Relaxed structures from a DFT study of the Σ17 (223)[1-10] symmetric tilt grain boundary in rock-salt TiN

They can include metastable forms and reference structures, such as a clean host or a free molecule. Learned potentials proposed many of the starting structures, and made any amorphous part.

One form of the boundary (48 N and 48 Ti atoms), relaxed in r2SCAN:
96
Lattice="2.9926 0 0 0 12.3388 0 0 0 25.3672" pbc="T T T"
N 0.748 9.983 0.141
Ti 2.244 3.825 0.156
Ti 0.748 1.286 0.693
N 2.244 7.44 0.662
N 0.748 4.899 1.191
Ti 2.244 11.053 1.161
N 2.244 2.356 1.713
Ti 0.748 8.514 1.698
Ti 2.244 5.989 2.199
N 0.748 12.176 2.197
Ti 0.748 3.44 2.715
N 2.244 9.608 2.7
N 0.748 7.071 3.235
Ti 2.244 0.911 3.303
Ti 0.748 10.719 3.668
N 2.244 4.541 3.752
N 0.748 1.983 4.318
Ti 2.244 8.161 4.286
Ti 0.748 5.674 4.794
N 2.244 11.829 4.757
Ti 2.244 3.106 5.266
N 0.748 9.19 5.265
Ti 0.748 0.538 5.946
N 2.244 6.724 5.894
Ti 2.244 10.309 6.021
N 0.748 4.181 6.094
N 2.244 1.353 7.269
Ti 2.244 5.1 7.269
Ti 0.748 7.611 7.269
N 0.748 11.22 7.269
N 0.748 4.181 8.443
Ti 2.244 10.309 8.517
Ti 0.748 0.538 8.592
N 2.244 6.724 8.643
Ti 2.244 3.106 9.271
N 0.748 9.19 9.272
Ti 0.748 5.674 9.743
N 2.244 11.829 9.78
N 0.748 1.983 10.219
Ti 2.244 8.161 10.251
N 2.244 4.541 10.785
Ti 0.748 10.719 10.87
Ti 2.244 0.911 11.234
N 0.748 7.071 11.302
Ti 0.748 3.44 11.822
N 2.244 9.608 11.837
Ti 2.244 5.989 12.338
N 0.748 12.176 12.34
N 2.244 2.356 12.824
Ti 0.748 8.514 12.839
N 0.748 4.899 13.346
Ti 2.244 11.053 13.376
Ti 0.748 1.286 13.844
N 2.244 7.44 13.875
Ti 2.244 3.825 14.381
N 0.748 9.983 14.397
N 2.244 0.162 14.88
Ti 0.748 6.349 14.883
N 0.748 2.731 15.383
Ti 2.244 8.899 15.399
N 2.244 5.267 15.919
Ti 0.748 11.428 15.987
Ti 2.244 1.62 16.351
N 0.748 7.798 16.436
Ti 0.748 4.178 16.97
N 2.244 10.356 17.002
N 0.748 0.51 17.441
Ti 2.244 6.665 17.478
N 2.244 3.149 17.949
Ti 0.748 9.232 17.95
N 0.748 5.615 18.577
Ti 2.244 11.801 18.629
Ti 0.748 2.029 18.704
N 2.244 8.158 18.778
N 2.244 1.119 19.952
Ti 2.244 4.728 19.952
Ti 0.748 7.239 19.952
N 0.748 10.986 19.952
N 2.244 8.158 21.127
Ti 0.748 2.029 21.2
N 0.748 5.615 21.327
Ti 2.244 11.801 21.275
N 2.244 3.149 21.956
Ti 0.748 9.232 21.954
Ti 2.244 6.665 22.427
N 0.748 0.51 22.464
Ti 0.748 4.178 22.935
N 2.244 10.356 22.902
N 0.748 7.798 23.469
Ti 2.244 1.62 23.553
Ti 0.748 11.428 23.918
N 2.244 5.267 23.986
N 0.748 2.731 24.521
Ti 2.244 8.899 24.506
N 2.244 0.162 25.024
Ti 0.748 6.349 25.022

One form of the boundary (48 N and 48 Ti atoms), relaxed in r2SCAN:
96
Lattice="2.9926 0 0 0 12.3388 0 0 0 25.9444" pbc="T T T"
N 0.748 1.572 0.516
Ti 2.244 7.764 0.498
Ti 0.748 5.178 1.029
N 2.244 11.422 0.996
N 0.748 8.845 1.501
Ti 2.244 2.631 1.554
N 2.244 6.311 2.007
Ti 0.748 0.138 2.086
Ti 2.244 9.966 2.431
N 0.748 3.712 2.551
Ti 0.748 7.333 3.121
N 2.244 1.202 3.186
Ti 2.244 4.856 3.494
N 0.748 11.063 3.573
N 2.244 8.457 4.017
Ti 0.748 2.387 4.157
N 0.748 5.864 4.488
Ti 0.748 9.568 4.826
Ti 2.244 12.132 4.818
N 2.244 3.452 5.074
Ti 0.748 4.613 5.915
N 0.748 0.691 6.001
N 2.244 10.444 5.96
Ti 2.244 8.624 7.068
Ti 0.748 11.149 7.255
N 2.244 4.816 7.382
Ti 2.244 1.241 7.527
N 0.748 7.504 7.855
Ti 0.748 3.9 8.538
N 2.244 10.032 8.451
N 0.748 0.247 8.767
Ti 2.244 6.428 8.798
N 2.244 2.714 9.291
Ti 0.748 8.942 9.471
Ti 2.244 11.477 9.848
N 0.748 5.321 9.903
Ti 0.748 1.681 10.287
N 2.244 7.841 10.431
Ti 2.244 4.191 10.944
N 0.748 10.429 10.928
N 2.244 0.59 11.381
Ti 0.748 6.729 11.417
N 0.748 3.103 11.92
Ti 2.244 9.321 11.949
N 2.244 5.678 12.463
Ti 0.748 11.847 12.468
Ti 2.244 2.019 12.943
N 0.748 8.232 12.964
Ti 0.748 4.575 13.47
N 2.244 10.767 13.488
N 0.748 0.917 13.968
Ti 2.244 7.161 14.001
N 2.244 3.494 14.473
Ti 0.748 9.707 14.526
N 0.748 6.028 14.979
Ti 2.244 12.201 15.058
Ti 0.748 2.372 15.403
N 2.244 8.627 15.523
Ti 2.244 5.006 16.093
N 0.748 11.137 16.158
N 2.244 1.275 16.545
Ti 0.748 7.483 16.466
N 0.748 3.882 16.99
Ti 2.244 9.952 17.129
N 2.244 6.474 17.46
Ti 0.748 0.207 17.79
Ti 2.244 2.771 17.798
N 0.748 8.887 18.046
N 0.748 1.895 18.932
Ti 2.244 7.726 18.887
N 2.244 11.648 18.973
Ti 0.748 3.715 20.04
Ti 2.244 1.19 20.227
N 0.748 7.523 20.354
Ti 0.748 11.098 20.499
N 2.244 4.835 20.827
N 0.748 2.307 21.423
Ti 2.244 8.438 21.51
N 2.244 12.091 21.739
Ti 0.748 5.911 21.77
N 0.748 9.624 22.263
Ti 2.244 3.397 22.443
Ti 0.748 0.862 22.82
N 2.244 7.018 22.875
Ti 2.244 10.658 23.259
N 0.748 4.497 23.403
N 2.244 1.91 23.901
Ti 0.748 8.147 23.917
Ti 2.244 5.61 24.389
N 0.748 11.749 24.353
Ti 0.748 3.018 24.921
N 2.244 9.236 24.892
Ti 2.244 0.492 25.44
N 0.748 6.661 25.436
N 2.244 4.107 25.937
Ti 0.748 10.32 25.915

One form of the boundary (92 N and 92 Ti atoms), relaxed in r2SCAN:
184
Lattice="5.9852 0 0 0 12.3388 0 0 0 24.6746" pbc="T T T"
Ti 4.489 10.698 0.002
N 4.489 1.979 0.536
Ti 0.008 8.128 0.534
Ti 2.984 8.128 0.534
N 1.496 1.966 0.55
Ti 1.496 5.578 0.969
Ti 4.489 5.609 0.963
N 2.994 11.784 1.04
N 5.984 11.784 1.04
N 1.496 9.229 1.536
N 4.489 9.214 1.534
Ti 0 3.049 1.622
Ti 2.993 3.049 1.622
N 2.998 6.705 2.014
N 5.98 6.705 2.014
Ti 1.496 0.492 2.101
Ti 4.489 0.565 2.081
N 1.496 4.087 2.596
N 4.489 4.091 2.619
Ti 3.039 10.3 2.563
Ti 5.939 10.3 2.563
Ti 1.496 7.683 3.116
N 0.003 1.622 3.181
N 2.989 1.622 3.181
Ti 4.489 7.84 3.178
Ti 0.004 5.242 3.347
Ti 2.989 5.242 3.347
N 4.489 11.446 3.432
N 1.496 11.371 3.481
N 2.995 8.816 4.157
N 5.982 8.816 4.157
Ti 1.496 2.591 4.474
Ti 4.489 2.612 4.469
N 1.496 6.126 4.505
Ti 3.016 0.106 4.631
Ti 5.962 0.106 4.631
N 4.489 6.316 4.608
Ti 1.496 9.859 4.817
N 0 1.928 5.94
N 2.993 1.928 5.94
Ti 0.03 5.597 5.894
Ti 2.963 5.597 5.894
N 1.496 11.657 5.894
N 4.489 11.729 5.905
Ti 4.489 7.977 6.033
N 1.496 4.499 6.745
N 4.489 4.52 6.743
Ti 3.047 10.797 6.962
Ti 5.931 10.797 6.962
Ti 1.496 0.944 7.093
Ti 4.489 1.034 7.085
N 3.047 7.078 7.193
N 5.931 7.078 7.193
Ti 0.005 3.474 7.693
Ti 2.987 3.474 7.693
N 4.489 9.572 7.679
N 1.496 9.644 7.768
Ti 1.496 6.049 8.235
Ti 4.489 5.966 8.325
N 0.005 12.221 8.275
N 2.987 12.221 8.275
N 1.496 2.366 8.71
N 4.489 2.364 8.708
Ti 0.016 8.519 8.661
Ti 2.976 8.519 8.661
N 0.013 4.899 9.265
N 2.979 4.899 9.265
Ti 1.496 11.099 9.372
Ti 4.489 11.092 9.38
Ti 0.002 1.288 9.755
Ti 2.99 1.288 9.755
N 1.496 7.469 9.78
N 4.489 7.467 9.765
Ti 1.496 3.837 10.269
Ti 4.489 3.794 10.268
N 0 9.985 10.301
N 2.992 9.985 10.301
N 1.496 0.223 10.829
N 4.489 0.221 10.826
Ti 2.998 6.362 10.789
Ti 5.979 6.362 10.789
N 0.004 2.741 11.314
N 2.988 2.741 11.314
Ti 1.496 8.943 11.323
Ti 4.489 8.913 11.3
N 1.496 5.272 11.806
N 4.489 5.272 11.806
Ti 2.994 11.456 11.841
Ti 5.984 11.456 11.841
Ti 1.496 1.64 12.339
Ti 4.489 1.649 12.332
N 0.003 7.843 12.327
N 2.99 7.843 12.327
Ti 3.001 4.211 12.871
Ti 5.977 4.211 12.871
N 1.496 10.36 12.873
N 4.489 10.373 12.887
Ti 1.496 6.729 13.3
Ti 4.489 6.761 13.307
N 0.001 0.555 13.377
N 2.991 0.555 13.377
N 1.496 3.124 13.871
N 4.489 3.11 13.873
Ti 0 9.29 13.96
Ti 2.992 9.29 13.96
N 0.005 5.634 14.351
N 2.987 5.634 14.351
Ti 1.496 11.774 14.419
Ti 4.489 11.847 14.439
Ti 0.046 2.039 14.9
Ti 2.946 2.039 14.9
N 4.489 8.252 14.933
N 1.496 8.248 14.957
Ti 1.496 4.498 15.516
Ti 4.489 4.655 15.453
N 2.996 10.717 15.518
N 5.982 10.717 15.518
Ti 2.996 7.096 15.685
Ti 5.982 7.096 15.685
N 1.496 0.893 15.769
N 4.489 0.968 15.819
N 0.003 3.523 16.494
N 2.99 3.523 16.494
N 4.489 6.213 16.842
Ti 1.496 9.727 16.807
Ti 4.489 9.748 16.811
N 1.496 6.023 16.945
Ti 0.023 12.233 16.969
Ti 2.969 12.233 16.969
Ti 4.489 2.48 17.155
N 1.496 0.61 18.242
N 4.489 0.682 18.231
Ti 3.022 6.741 18.231
Ti 5.956 6.741 18.231
N 0 10.411 18.278
N 2.993 10.411 18.278
Ti 1.496 4.362 18.37
N 1.496 7.819 19.081
N 4.489 7.839 19.083
Ti 0.054 1.542 19.3
Ti 2.938 1.542 19.3
Ti 1.496 11.305 19.423
Ti 4.489 11.394 19.43
N 0.054 5.26 19.53
N 2.938 5.26 19.53
N 1.496 2.767 20.016
Ti 2.998 8.865 20.031
Ti 5.98 8.865 20.031
N 4.489 2.694 20.105
N 2.998 0.118 20.612
N 5.98 0.118 20.612
Ti 4.489 6.289 20.572
Ti 1.496 6.373 20.662
Ti 3.009 3.82 20.999
Ti 5.969 3.82 20.999
N 1.496 9.975 21.045
N 4.489 9.973 21.047
N 3.006 7.44 21.602
N 5.972 7.44 21.602
Ti 1.496 1.247 21.717
Ti 4.489 1.239 21.709
N 1.496 4.872 22.102
N 4.489 4.87 22.117
Ti 2.995 11.051 22.092
Ti 5.983 11.051 22.092
N 0 2.354 22.638
N 2.993 2.354 22.638
Ti 1.496 8.545 22.605
Ti 4.489 8.502 22.607
Ti 0.006 5.977 23.126
Ti 2.987 5.977 23.126
N 1.496 12.118 23.164
N 4.489 12.116 23.166
Ti 1.496 3.425 23.638
Ti 4.489 3.396 23.661
N 2.997 9.597 23.651
N 5.981 9.597 23.651
N 1.496 7.067 24.144
N 4.489 7.067 24.144
Ti 0.001 0.883 24.178
Ti 2.991 0.883 24.178
N 2.996 4.496 24.664
N 5.982 4.496 24.664
Ti 1.496 10.69 24.669

One form of the boundary (46 N and 46 Ti atoms), relaxed in r2SCAN:
92
Lattice="2.9926 0 0 0 12.3388 0 0 0 24.339" pbc="T T T"
N 0.748 11.036 0.11
Ti 2.244 4.883 0.204
N 2.244 8.495 0.59
Ti 0.748 2.367 0.743
Ti 2.244 12.179 1.106
N 0.748 5.962 1.185
Ti 0.748 9.58 1.574
N 2.244 3.459 1.799
N 0.748 0.958 2.203
Ti 2.244 7.041 2.167
N 2.244 10.675 2.579
Ti 0.748 4.541 2.877
N 0.748 8.115 3.155
Ti 2.244 2.034 3.387
Ti 0.748 11.798 3.57
N 2.244 5.599 3.83
Ti 2.244 9.166 4.155
N 0.748 3.057 4.548
N 2.244 0.479 4.669
Ti 0.748 6.711 4.671
N 0.748 10.302 4.842
Ti 0.748 1.389 5.969
Ti 2.244 3.872 5.969
N 2.244 7.653 5.969
Ti 2.244 11.222 5.969
N 0.748 10.302 7.097
N 2.244 0.479 7.27
Ti 0.748 6.711 7.267
N 0.748 3.057 7.391
Ti 2.244 9.166 7.783
N 2.244 5.599 8.109
Ti 0.748 11.798 8.368
Ti 2.244 2.034 8.551
N 0.748 8.115 8.784
Ti 0.748 4.541 9.062
N 2.244 10.675 9.359
N 0.748 0.958 9.735
Ti 2.244 7.041 9.771
N 2.244 3.459 10.14
Ti 0.748 9.58 10.365
N 0.748 5.962 10.754
Ti 2.244 12.179 10.832
Ti 0.748 2.367 11.195
N 2.244 8.495 11.349
Ti 2.244 4.883 11.735
N 0.748 11.036 11.829
N 2.244 1.303 12.279
Ti 0.748 7.456 12.373
N 0.748 3.844 12.76
Ti 2.244 9.971 12.913
Ti 0.748 0.16 13.276
N 2.244 6.377 13.354
Ti 2.244 2.759 13.743
N 0.748 8.879 13.968
Ti 0.748 5.298 14.337
N 2.244 11.381 14.373
N 0.748 1.663 14.749
Ti 2.244 7.798 15.047
N 2.244 4.224 15.324
Ti 0.748 10.305 15.557
Ti 2.244 0.541 15.74
N 0.748 6.74 15.999
Ti 0.748 3.173 16.325
N 2.244 9.282 16.717
Ti 2.244 5.628 16.841
N 0.748 11.86 16.838
N 2.244 2.037 17.011
Ti 0.748 1.116 18.139
N 0.748 4.686 18.139
Ti 0.748 8.467 18.139
Ti 2.244 10.949 18.139
N 2.244 2.037 19.266
Ti 2.244 5.628 19.437
N 0.748 11.86 19.439
N 2.244 9.282 19.561
Ti 0.748 3.173 19.953
N 0.748 6.74 20.279
Ti 2.244 0.541 20.538
Ti 0.748 10.305 20.721
N 2.244 4.224 20.954
Ti 2.244 7.798 21.231
N 0.748 1.663 21.529
Ti 0.748 5.298 21.941
N 2.244 11.381 21.905
N 0.748 8.879 22.309
Ti 2.244 2.759 22.535
N 2.244 6.377 22.923
Ti 0.748 0.16 23.002
Ti 2.244 9.971 23.365
N 0.748 3.844 23.518
Ti 0.748 7.456 23.904
N 2.244 1.303 23.999

One form of the boundary (46 N and 46 Ti atoms), relaxed in r2SCAN:
92
Lattice="2.9926 0 0 0 12.3388 0 0 0 24.7892" pbc="T T T"
Ti 0 8.916 0.153
N 1.496 2.75 0.303
N 0 0.217 0.72
Ti 1.496 6.355 0.79
N 1.496 9.982 1.179
Ti 0 3.812 1.373
Ti 1.496 1.294 1.808
N 0 7.43 1.76
Ti 0 11.099 2.133
N 1.496 4.898 2.401
Ti 1.496 8.528 2.758
N 0 2.35 2.909
N 1.496 12.193 3.262
Ti 0 5.946 3.508
N 0 9.626 3.651
Ti 1.496 3.496 4.092
N 1.496 7.09 4.222
Ti 0 0.911 4.446
Ti 1.496 10.675 4.526
N 0 4.458 4.808
N 1.496 1.883 5.632
N 0 11.633 5.648
Ti 1.496 7.388 6.111
Ti 0 9.942 6.807
Ti 1.496 0.101 6.931
Ti 0 2.552 7.099
N 0 6.399 7.05
N 1.496 8.845 7.662
Ti 1.496 5.327 8.056
N 0 11.388 8.17
N 1.496 1.616 8.393
Ti 0 7.819 8.626
N 0 4.137 8.875
Ti 1.496 10.303 9.168
Ti 0 0.541 9.5
N 1.496 6.664 9.596
Ti 1.496 3.097 9.866
N 0 9.223 10.188
Ti 0 5.574 10.61
N 1.496 11.796 10.599
N 0 1.998 10.992
Ti 1.496 8.118 11.208
N 1.496 4.504 11.568
Ti 0 10.684 11.679
Ti 1.496 0.891 12.088
N 0 7.044 12.183
Ti 0 3.423 12.548
N 1.496 9.589 12.698
N 0 12.122 13.115
Ti 1.496 5.984 13.185
N 1.496 2.357 13.573
Ti 0 8.527 13.767
N 0 4.909 14.154
Ti 1.496 11.045 14.202
Ti 0 1.24 14.528
N 1.496 7.441 14.796
Ti 1.496 3.81 15.153
N 0 9.989 15.304
N 1.496 0.146 15.657
Ti 0 6.393 15.902
N 0 2.713 16.045
Ti 1.496 8.843 16.487
N 1.496 5.249 16.616
Ti 0 11.427 16.841
Ti 1.496 1.664 16.921
N 0 7.881 17.203
N 0 0.706 18.043
N 1.496 10.456 18.026
Ti 1.496 4.951 18.505
Ti 0 2.397 19.201
Ti 1.496 12.238 19.326
N 0 5.939 19.445
Ti 0 9.787 19.494
N 1.496 3.494 20.056
Ti 1.496 7.012 20.45
N 0 0.951 20.565
N 1.496 10.723 20.788
Ti 0 4.52 21.021
N 0 8.202 21.27
Ti 1.496 2.036 21.562
Ti 0 11.798 21.894
N 1.496 5.675 21.99
Ti 1.496 9.241 22.261
N 0 3.116 22.583
N 1.496 0.543 22.994
Ti 0 6.765 23.004
N 0 10.341 23.386
Ti 1.496 4.221 23.603
N 1.496 7.835 23.963
Ti 0 1.654 24.074
Ti 1.496 11.447 24.483
N 0 5.295 24.578

The cleaved cell (48 N and 48 Ti atoms, net moment 1.9 μB), relaxed in r2SCAN:
96
Lattice="2.9926 0 0 0 12.3388 0 0 0 38.3672" pbc="T T F"
N 2.245 1.573 6.913
Ti 0.749 7.845 6.915
N 0.749 4.214 7.42
Ti 2.245 10.385 7.406
Ti 0.749 0.719 7.691
N 2.245 6.821 7.766
Ti 2.245 3.18 7.99
N 0.749 9.311 8.294
Ti 0.749 5.628 8.675
N 2.245 11.8 8.789
N 0.749 2.019 9.283
Ti 2.245 8.249 9.337
N 2.245 4.583 9.782
Ti 0.749 10.732 9.833
Ti 2.245 0.903 10.309
N 0.749 7.12 10.342
Ti 0.749 3.483 10.777
N 2.245 9.666 10.895
Ti 2.245 6.047 11.373
N 0.749 12.193 11.357
N 2.245 2.404 11.819
Ti 0.749 8.554 11.906
N 0.749 4.933 12.337
Ti 2.245 11.122 12.398
Ti 0.749 1.33 12.864
N 2.245 7.488 12.91
Ti 2.245 3.864 13.369
N 0.749 10.028 13.429
N 2.245 0.211 13.898
Ti 0.749 6.39 13.888
N 0.749 2.784 14.399
Ti 2.245 8.927 14.452
N 2.245 5.301 14.935
Ti 0.749 11.471 15.005
Ti 2.245 1.669 15.356
N 0.749 7.843 15.467
Ti 0.749 4.228 16.009
N 2.245 10.395 16.023
N 0.749 0.561 16.443
Ti 2.245 6.735 16.484
N 2.245 3.187 16.974
Ti 0.749 9.324 17.045
N 0.749 5.655 17.578
Ti 2.245 11.839 17.621
Ti 0.749 2.056 17.725
N 2.245 8.197 17.815
Ti 2.245 4.736 18.932
N 0.749 10.97 18.861
N 2.245 1.114 18.967
Ti 0.749 7.238 18.972
Ti 0.749 2.003 20.218
N 2.245 8.109 20.165
N 0.749 5.572 20.328
Ti 2.245 11.771 20.267
N 2.245 3.103 20.99
Ti 0.749 9.15 21.035
Ti 2.245 6.591 21.446
N 0.749 0.452 21.464
N 2.245 10.306 21.922
Ti 0.749 4.132 21.973
N 0.749 7.747 22.507
Ti 2.245 1.568 22.56
Ti 0.749 11.364 22.935
N 2.245 5.22 23.017
N 0.749 2.669 23.546
Ti 2.245 8.853 23.556
N 2.245 0.107 24.027
Ti 0.749 6.309 24.037
Ti 2.245 3.777 24.524
N 0.749 9.925 24.552
Ti 0.749 1.214 25.078
N 2.245 7.383 25.084
Ti 2.245 11.011 25.542
N 0.749 4.842 25.574
N 2.245 2.299 26.082
Ti 0.749 8.463 26.128
Ti 2.245 5.921 26.624
N 0.749 12.112 26.586
Ti 0.749 3.354 27.117
N 2.245 9.55 27.118
Ti 2.245 0.865 27.646
N 0.749 7.048 27.649
N 2.245 4.43 28.13
Ti 0.749 10.65 28.08
N 0.749 1.937 28.668
Ti 2.245 8.055 28.814
Ti 0.749 5.57 29.092
N 2.245 11.751 29.166
N 0.749 9.21 29.648
Ti 2.245 3.072 29.667
N 2.245 6.561 30.144
Ti 0.749 0.41 30.173
N 0.749 4.119 30.741
Ti 2.245 10.413 30.653
Ti 2.245 5.229 31.453
N 0.749 11.32 31.454

The cleaved cell (48 N and 48 Ti atoms, net moment 0.3 μB), relaxed in r2SCAN:
96
Lattice="2.9926 0 0 0 12.3388 0 0 0 38.3672" pbc="T T F"
Ti 2.245 5.38 6.677
N 2.245 1.566 7.098
N 0.749 4.273 7.399
Ti 2.245 10.298 7.647
Ti 0.749 0.689 7.855
N 2.245 6.646 8.022
Ti 2.245 3.095 8.307
N 0.749 9.268 8.447
N 2.245 11.752 8.943
Ti 0.749 5.638 9.068
N 0.749 1.975 9.444
Ti 2.245 8.124 9.4
N 2.245 4.483 9.988
Ti 0.749 10.704 10.054
Ti 2.245 0.833 10.459
N 0.749 7.084 10.519
Ti 0.749 3.423 11.004
N 2.245 9.599 11.031
Ti 2.245 5.966 11.519
N 0.749 12.151 11.546
N 2.245 2.338 12.018
Ti 0.749 8.494 12.027
N 0.749 4.882 12.549
Ti 2.245 11.06 12.573
Ti 0.749 1.271 13.036
N 2.245 7.432 13.076
Ti 2.245 3.808 13.6
N 0.749 9.963 13.588
N 2.245 0.15 14.089
Ti 0.749 6.343 14.081
N 0.749 2.712 14.578
Ti 2.245 8.902 14.622
N 2.245 5.256 15.115
Ti 0.749 11.403 15.19
Ti 2.245 1.615 15.548
N 0.749 7.783 15.633
Ti 0.749 4.166 16.168
N 2.245 10.344 16.212
N 0.749 0.5 16.643
Ti 2.245 6.644 16.676
N 2.245 3.138 17.149
Ti 0.749 9.213 17.146
N 0.749 5.601 17.79
Ti 2.245 11.785 17.822
Ti 0.749 2.026 17.907
N 2.245 8.135 17.98
N 2.245 1.108 19.151
Ti 2.245 4.72 19.172
Ti 0.749 7.227 19.159
N 0.749 10.982 19.157
N 2.245 8.148 20.331
Ti 0.749 2.019 20.399
N 0.749 5.604 20.54
Ti 2.245 11.798 20.472
N 2.245 3.138 21.163
Ti 0.749 9.22 21.166
Ti 2.245 6.656 21.632
N 0.749 0.5 21.664
Ti 0.749 4.176 22.14
N 2.245 10.343 22.108
N 0.749 7.792 22.673
Ti 2.245 1.604 22.753
Ti 0.749 11.419 23.11
N 2.245 5.253 23.199
N 0.749 2.728 23.72
Ti 2.245 8.881 23.722
N 2.245 0.149 24.226
Ti 0.749 6.347 24.218
Ti 2.245 3.815 24.747
N 0.749 9.976 24.713
Ti 0.749 1.28 25.247
N 2.245 7.43 25.244
Ti 2.245 11.052 25.735
N 0.749 4.892 25.777
N 2.245 2.355 26.275
Ti 0.749 8.503 26.262
Ti 2.245 5.998 26.782
N 0.749 12.143 26.773
Ti 0.749 3.398 27.329
N 2.245 9.624 27.26
Ti 2.245 0.914 27.782
N 0.749 7.053 27.823
N 2.245 4.515 28.347
Ti 0.749 10.67 28.34
N 0.749 1.981 28.834
Ti 2.245 8.186 28.764
N 2.245 11.797 29.331
Ti 0.749 5.606 29.492
Ti 2.245 3.184 29.939
N 0.749 9.254 29.877
Ti 0.749 0.473 30.296
N 2.245 6.776 30.394
N 0.749 4.099 30.688
Ti 2.245 10.528 31.011
Ti 0.749 7.839 31.188
N 0.749 11.482 31.691
